Relaxed surfaces of B10Zr4Tb2Mg2Na (P-3m1)

Miller indices refer to the conventional cell with roughly a = 3.2 Å, c = 29.8 Å. A slab's termination, or an adsorbate's site, needn't be the most stable one. Unless it was free, the lattice is the bulk crystal's, which may come from another functional.

A (01-12) slab (40 B, 8 Mg, 4 Na, 8 Tb and 16 Zr atoms), relaxed in r2SCAN+rVV10 with the first 29 atoms held:
76
Lattice="3.1944 0 0 0 30.2882 0 0 0 26.7946" pbc="T T F"
B 1.597 0.842 11.317
B 0 24.031 11.698
B 1.597 8.114 11.841
Zr 0 2.74 11.902
B 1.597 27.662 11.961
Na 1.597 16.155 12.223
B 1.597 4.647 12.485
Zr 0 29.57 12.545
B 1.597 24.196 12.605
B 0 8.279 12.749
B 1.597 1.179 13.13
Zr 0 26.093 13.191
Tb 1.597 10.321 13.307
B 0 4.816 13.392
Mg 1.597 19.371 13.502
Mg 0 13.444 13.665
B 1.597 27.999 13.774
Tb 0 22.494 13.859
B 0 1.348 14.036
Zr 1.597 6.722 13.976
B 1.597 24.536 14.418
Zr 1.597 3.245 14.622
B 0 8.619 14.561
B 0 28.168 14.681
Na 0 16.66 14.943
B 0 5.153 15.205
B 0 24.701 15.325
Zr 1.597 30.075 15.264
B 1.597 8.785 15.468
Tb 0 22.615 7.609
B 1.597 0.318 8.03
Mg 1.597 19.68 8.314
B 0 0.427 8.535
Zr 1.597 5.736 8.639
B 1.597 27.079 8.668
Na 0 15.923 9.019
B 1.597 23.53 9.15
Zr 1.597 2.315 9.23
B 0 7.383 9.247
B 0 27.157 9.18
B 0 4.176 9.819
Zr 1.597 29.109 9.833
B 0 23.688 9.922
B 1.597 7.664 10.032
B 0 0.709 10.411
Tb 0 9.686 10.393
Zr 1.597 25.559 10.482
B 1.597 4.343 10.683
Mg 1.597 12.908 10.941
Mg 0 18.833 10.858
Tb 1.597 21.915 11.032
B 0 27.495 11.059
Zr 0 6.183 11.327
B 0 1.649 15.846
Zr 1.597 26.654 15.849
B 1.597 5.292 16.113
Tb 0 10.882 16.145
Mg 0 19.911 16.229
Mg 1.597 13.97 16.309
B 0 28.51 16.49
B 1.597 1.803 16.727
Zr 0 7.226 16.707
Tb 1.597 23.15 16.782
B 1.597 9.108 17.249
B 0 25.176 17.151
Zr 0 3.67 17.291
B 1.597 28.697 17.357
Zr 0 0.252 17.896
B 1.597 25.467 17.927
B 1.597 5.577 17.993
B 0 9.262 18.023
Na 1.597 16.878 18.148
B 0 5.68 18.487
Zr 0 27.133 18.541
Mg 0 13.126 18.856
Tb 1.597 10.19 19.559

A (01-13) slab (40 B, 8 Mg, 4 Na, 8 Tb and 16 Zr atoms), relaxed in r2SCAN+rVV10 with the first 35 atoms held:
76
Lattice="3.1944 0 0 -1.5972 30.9135 0 0 0 28.1582" pbc="T T F"
Mg 1.597 19.887 11.79
Tb 0 23.03 11.871
B 0 8.772 12.015
B 1.597 5.131 12.073
B 1.597 25.112 12.248
B 0 28.753 12.19
Tb 1.597 10.855 12.392
Mg 0 13.998 12.473
Zr 1.597 30.705 12.604
B 1.597 1.733 13.02
B 0 5.379 12.961
B 0 25.357 13.137
Zr 1.597 7.329 13.375
Na 0 17.314 13.464
Zr 1.597 27.298 13.553
B 0 9.27 13.791
B 0 1.981 13.908
B 0 29.248 13.967
Zr 1.597 3.922 14.324
Mg 0 20.629 14.454
Tb 1.597 23.772 14.536
B 0 5.874 14.738
B 1.597 9.515 14.68
B 0 25.855 14.913
B 1.597 29.496 14.855
Tb 0 11.598 15.057
Mg 1.597 14.74 15.138
Zr 1.597 0.534 15.269
B 1.597 6.121 15.626
B 0 2.476 15.685
B 1.597 26.1 15.802
Zr 0 8.072 16.04
Na 1.597 18.056 16.129
Zr 0 28.041 16.218
B 1.597 10.013 16.456
B 1.597 0.442 8.023
Tb 1.597 25.796 8.096
B 0 0.581 8.495
Mg 0 22.344 8.761
B 0 27.692 8.811
Zr 1.597 2.602 9.036
B 1.597 27.984 9.519
B 0 4.358 9.574
B 0 24.507 9.73
Zr 0 29.926 9.91
B 0 1.03 10.342
B 1.597 4.68 10.289
Na 1.597 16.437 10.482
B 1.597 24.648 10.47
Zr 0 6.64 10.725
Zr 0 26.572 10.946
B 1.597 1.266 11.222
B 1.597 8.41 11.264
B 1.597 28.517 11.316
Zr 0 3.181 11.713
B 1.597 2.713 16.547
B 1.597 29.991 16.637
Zr 0 4.687 16.96
Mg 1.597 21.406 17.113
B 1.597 6.59 17.421
B 0 10.239 17.359
Tb 0 24.659 17.39
B 0 30.258 17.483
B 1.597 26.706 17.625
Mg 0 15.445 17.739
Zr 0 1.249 17.844
Tb 1.597 12.339 17.904
B 0 6.914 18.162
B 0 27.068 18.381
Zr 1.597 8.688 18.696
Zr 1.597 28.807 18.817
B 0 10.625 19.121
Na 0 18.517 19.296
B 1.597 10.826 19.886
Mg 1.597 14.832 20.359
Tb 0 11.939 21.313

A (01-11) slab (40 B, 8 Mg, 4 Na, 8 Tb and 16 Zr atoms), relaxed in r2SCAN+rVV10 with the first 33 atoms held:
76
Lattice="3.1944 0 0 -1.5972 29.9068 0 0 0 28.0466" pbc="T T F"
B 0 26.821 11.689
Zr 0 5.784 11.791
B 0 23.31 12.015
Zr 0 2.263 12.118
Mg 1.597 12.507 12.093
Zr 1.597 28.667 12.444
B 1.597 7.62 12.547
Mg 0 18.423 12.469
Zr 1.597 25.146 12.771
B 1.597 4.109 12.873
Tb 1.597 21.502 13.109
B 1.597 0.597 13.199
B 0 7.702 13.465
B 0 26.991 13.526
Na 1.597 15.593 13.658
B 0 4.195 13.791
B 0 23.484 13.851
B 0 0.682 14.117
Tb 1.597 9.685 14.207
B 1.597 27.077 14.444
Zr 1.597 6.04 14.546
Mg 0 12.763 14.847
B 1.597 23.566 14.77
Zr 1.597 2.519 14.873
Mg 1.597 18.679 15.224
Zr 0 28.923 15.198
B 0 7.876 15.301
Zr 0 25.402 15.525
B 0 4.365 15.628
Tb 0 21.757 15.864
B 0 0.853 15.954
B 1.597 7.958 16.22
B 1.597 27.247 16.28
B 1.597 0.191 8.036
B 0 26.482 8.375
B 0 0.257 8.546
B 1.597 26.506 8.885
Zr 1.597 5.552 9.114
Zr 1.597 2.087 9.409
Zr 0 28.427 9.69
Mg 1.597 18.47 9.818
B 0 7.16 9.852
Tb 0 21.471 10.073
Zr 0 24.884 10.086
B 0 3.884 10.159
B 0 0.377 10.441
Na 0 15.312 10.453
B 1.597 7.367 10.67
B 1.597 26.725 10.776
B 1.597 3.981 11.039
Tb 0 9.336 11.248
B 1.597 23.224 11.158
B 1.597 0.457 11.344
B 1.597 4.425 16.542
B 1.597 23.745 16.645
Na 0 15.951 16.674
B 1.597 0.902 16.835
Tb 0 9.991 17.084
B 0 27.372 17.153
Zr 0 6.296 17.313
Mg 1.597 13.048 17.519
B 0 23.823 17.546
Zr 0 2.708 17.577
Zr 1.597 29.17 17.844
B 1.597 8.122 18.021
Mg 0 18.962 18.024
Zr 1.597 25.726 18.229
B 1.597 4.541 18.443
B 0 8.203 18.805
Tb 1.597 22.044 18.784
B 0 4.604 18.948
B 0 24.116 19.445
Na 1.597 15.611 19.81
B 1.597 24.162 19.942
Mg 0 11.964 19.99
Tb 1.597 8.981 20.424

A (01-11) slab (40 B, 8 Mg, 4 Na, 8 Tb and 16 Zr atoms), relaxed in r2SCAN+rVV10:
76
Lattice="3.1944 0 0 -1.5972 29.9068 0 0 0 26.073" pbc="T T F"
B 0 6.863 7.855
Mg 1.597 18.042 7.854
Zr 0 27.655 7.973
Tb 0 21.031 8.218
B 0 3.205 8.321
B 1.597 6.919 8.337
Na 0 14.855 8.3
Zr 0 24.331 8.379
B 1.597 29.308 8.648
B 1.597 3.248 8.804
Tb 0 9.01 8.999
B 1.597 26.071 9.102
B 1.597 22.696 9.414
B 0 29.551 9.412
Zr 0 5.248 9.542
Zr 0 1.524 10.019
Mg 1.597 12.061 9.97
B 0 26.18 9.982
B 1.597 7.196 10.228
B 0 22.748 10.287
Mg 0 17.988 10.491
B 1.597 3.52 10.658
Zr 1.597 27.981 10.689
B 0 7.293 11.132
Zr 1.597 24.546 11.097
B 0 29.868 11.248
Tb 1.597 20.897 11.27
Na 1.597 15.1 11.443
B 0 3.662 11.544
B 0 26.377 11.828
Tb 1.597 9.273 11.86
B 0 0.119 12.133
Zr 1.597 5.595 12.241
B 0 22.853 12.168
Zr 1.597 2.016 12.712
B 1.597 26.504 12.73
Mg 0 12.306 12.808
B 0 7.477 12.987
B 1.597 22.941 13.086
B 0 3.915 13.343
Mg 1.597 18.113 13.265
Zr 0 28.403 13.361
Zr 0 24.824 13.832
B 0 0.393 13.94
B 1.597 7.566 13.905
B 1.597 4.042 14.245
Tb 0 21.146 14.214
B 1.597 26.757 14.529
Na 0 15.318 14.63
B 1.597 0.551 14.825
Tb 0 9.521 14.803
B 1.597 23.125 14.941
Zr 0 5.873 14.976
Zr 0 2.438 15.384
B 0 26.898 15.415
Mg 1.597 12.43 15.582
B 1.597 7.671 15.786
B 0 23.223 15.845
B 1.597 4.239 16.091
Mg 0 18.358 16.103
Zr 1.597 28.895 16.054
Zr 1.597 25.17 16.531
B 1.597 0.868 16.661
B 0 7.722 16.659
B 0 4.348 16.971
Tb 1.597 21.409 17.074
B 0 27.171 17.269
B 0 1.11 17.425
Zr 1.597 6.088 17.694
B 0 23.5 17.736
Na 1.597 15.564 17.773
B 1.597 27.214 17.752
Tb 1.597 9.387 17.855
Zr 1.597 2.764 18.1
Mg 0 12.377 18.219
B 1.597 23.556 18.218

A (10-15) slab (50 B, 10 Mg, 5 Na, 10 Tb and 20 Zr atoms), relaxed in r2SCAN+rVV10 with the first 38 atoms held:
95
Lattice="3.1944 0 0 1.5972 32.8344 0 0 0 28.7404" pbc="T T F"
Zr 3.194 24.536 12.15
B 1.597 26.527 12.058
B 1.597 22.556 12.247
B 1.597 1.257 12.521
Zr 1.597 32.099 12.613
Mg 1.597 10.459 12.729
B 3.194 30.115 12.708
Tb 1.597 6.957 13.135
Na 3.194 13.504 13.126
Tb 1.597 20.051 13.117
B 3.194 22.164 13.082
B 3.194 4.843 13.17
Mg 1.597 16.548 13.523
B 1.597 29.727 13.544
Zr 3.194 27.743 13.64
B 1.597 25.75 13.731
B 1.597 4.452 14.005
Zr 3.194 2.472 14.102
B 1.597 0.48 14.194
B 3.194 25.362 14.567
Zr 1.597 23.37 14.659
B 3.194 21.39 14.756
B 3.194 0.091 15.03
Zr 3.194 30.933 15.122
Mg 3.194 9.294 15.238
B 1.597 28.95 15.217
Tb 3.194 5.791 15.644
Na 1.597 12.338 15.635
Tb 3.194 18.885 15.626
B 1.597 20.999 15.591
B 1.597 3.678 15.679
Mg 3.194 15.382 16.032
Zr 1.597 26.577 16.149
B 3.194 28.561 16.053
B 3.194 24.585 16.24
B 3.194 3.286 16.514
Zr 1.597 1.306 16.611
B 1.597 32.149 16.703
Tb 1.597 8.749 7.458
B 3.194 32.211 7.994
B 3.194 7.107 8.309
B 1.597 32.011 8.438
Zr 3.194 29.917 8.641
B 1.597 28.113 8.889
B 1.597 6.721 8.991
Zr 3.194 4.727 9.102
B 1.597 2.904 9.347
B 3.194 27.671 9.549
Zr 1.597 25.69 9.635
Mg 3.194 11.375 9.846
B 3.194 23.886 9.872
B 3.194 2.464 10.027
Zr 1.597 0.474 10.093
Na 1.597 14.671 10.127
B 1.597 31.259 10.186
Tb 3.194 21.369 10.498
Tb 3.194 8.153 10.572
B 1.597 23.415 10.571
B 1.597 5.988 10.656
B 3.194 30.875 11.013
Mg 3.194 17.798 11.08
B 3.194 26.903 11.228
Zr 1.597 28.905 11.18
B 3.194 5.599 11.479
B 3.194 1.656 11.701
Zr 1.597 3.637 11.662
Zr 3.194 22.213 17.116
B 1.597 24.193 17.067
B 1.597 20.246 17.289
B 3.194 31.754 17.537
Zr 1.597 29.746 17.574
Mg 1.597 8.132 17.657
B 3.194 27.784 17.734
B 3.194 19.853 18.113
B 3.194 2.402 18.209
Tb 1.597 17.685 18.192
Tb 1.597 4.465 18.343
B 1.597 27.399 18.535
Na 3.194 11.138 18.601
Zr 3.194 25.382 18.625
Mg 1.597 14.422 18.766
B 1.597 23.415 18.762
B 1.597 1.908 18.898
Zr 3.194 0.1 19.123
B 3.194 30.933 19.23
B 3.194 22.964 19.433
Zr 1.597 21.113 19.67
B 3.194 19.11 19.785
B 1.597 30.471 19.887
Zr 3.194 28.669 20.048
Mg 3.194 7.205 20.13
B 1.597 18.707 20.459
Mg 3.194 13.506 21.322
Tb 3.194 17.06 21.34
Na 1.597 10.133 21.572

A (10-16) slab (50 B, 10 Mg, 5 Na, 10 Tb and 20 Zr atoms), relaxed in r2SCAN+rVV10 with the first 38 atoms held:
95
Lattice="3.1944 0 0 0 34.0923 0 0 0 27.5687" pbc="T T F"
B 0 23.444 11.507
Zr 1.597 25.426 11.556
B 0 27.419 11.611
Na 1.597 14.352 11.717
B 0 1.285 11.824
Zr 1.597 3.278 11.879
B 0 5.26 11.928
Tb 0 20.882 12.19
Mg 0 17.359 12.338
B 1.597 22.993 12.311
B 1.597 30.949 12.523
B 1.597 0.836 12.629
Zr 0 32.935 12.574
B 0 26.521 13.222
Zr 1.597 28.515 13.277
B 0 30.5 13.328
B 0 4.365 13.541
Mg 1.597 9.999 13.514
Tb 1.597 6.475 13.661
B 1.597 22.097 13.923
Zr 0 24.079 13.972
B 1.597 26.072 14.027
Na 0 13.005 14.134
B 1.597 34.031 14.24
Zr 0 1.931 14.296
B 1.597 3.913 14.344
Tb 1.597 19.535 14.606
B 0 21.646 14.727
Mg 1.597 16.012 14.754
B 0 29.603 14.939
Zr 1.597 31.588 14.99
B 0 33.582 15.046
B 1.597 25.174 15.638
Zr 0 27.168 15.694
B 1.597 29.154 15.745
Mg 0 8.652 15.93
B 1.597 3.018 15.957
Tb 0 5.128 16.078
B 1.597 33.381 7.968
Tb 1.597 8.801 8.163
B 0 33.15 8.399
Mg 1.597 12.392 8.501
Zr 1.597 31.05 8.45
B 0 29.233 8.567
Na 0 15.74 8.843
B 0 7.067 8.879
Zr 0 26.762 9.132
B 1.597 24.946 9.236
B 1.597 28.744 9.193
B 1.597 2.732 9.536
Zr 0 4.595 9.462
B 1.597 6.604 9.512
Tb 1.597 22.39 9.674
B 0 24.426 9.899
Mg 1.597 18.794 9.985
Zr 1.597 0.239 10.138
B 0 32.277 10.089
B 0 2.236 10.19
B 1.597 27.855 10.811
Mg 0 11.157 10.894
Zr 0 29.855 10.909
B 1.597 31.834 10.887
B 1.597 5.712 11.118
Tb 0 7.878 11.228
Zr 1.597 22.744 16.338
B 0 20.772 16.365
B 0 24.723 16.435
Zr 1.597 0.561 16.652
B 0 32.681 16.669
B 0 2.552 16.763
Na 1.597 11.689 16.942
Tb 0 18.155 17.061
B 1.597 20.319 17.158
Zr 0 30.221 17.349
B 1.597 28.254 17.365
Mg 0 14.896 17.454
B 1.597 32.226 17.459
B 0 23.821 18.07
Zr 1.597 25.794 18.076
B 0 27.812 18.136
Mg 1.597 7.209 18.3
B 0 1.551 18.353
Tb 1.597 3.594 18.586
B 1.597 23.32 18.704
B 1.597 19.446 18.771
Zr 0 21.455 18.802
B 1.597 1.025 18.998
B 1.597 31.289 19.089
Zr 0 33.295 19.11
B 0 18.989 19.407
Na 0 10.177 19.686
Zr 1.597 28.971 19.738
B 0 30.782 19.71
Mg 1.597 13.663 19.877
Tb 1.597 17.257 20.135
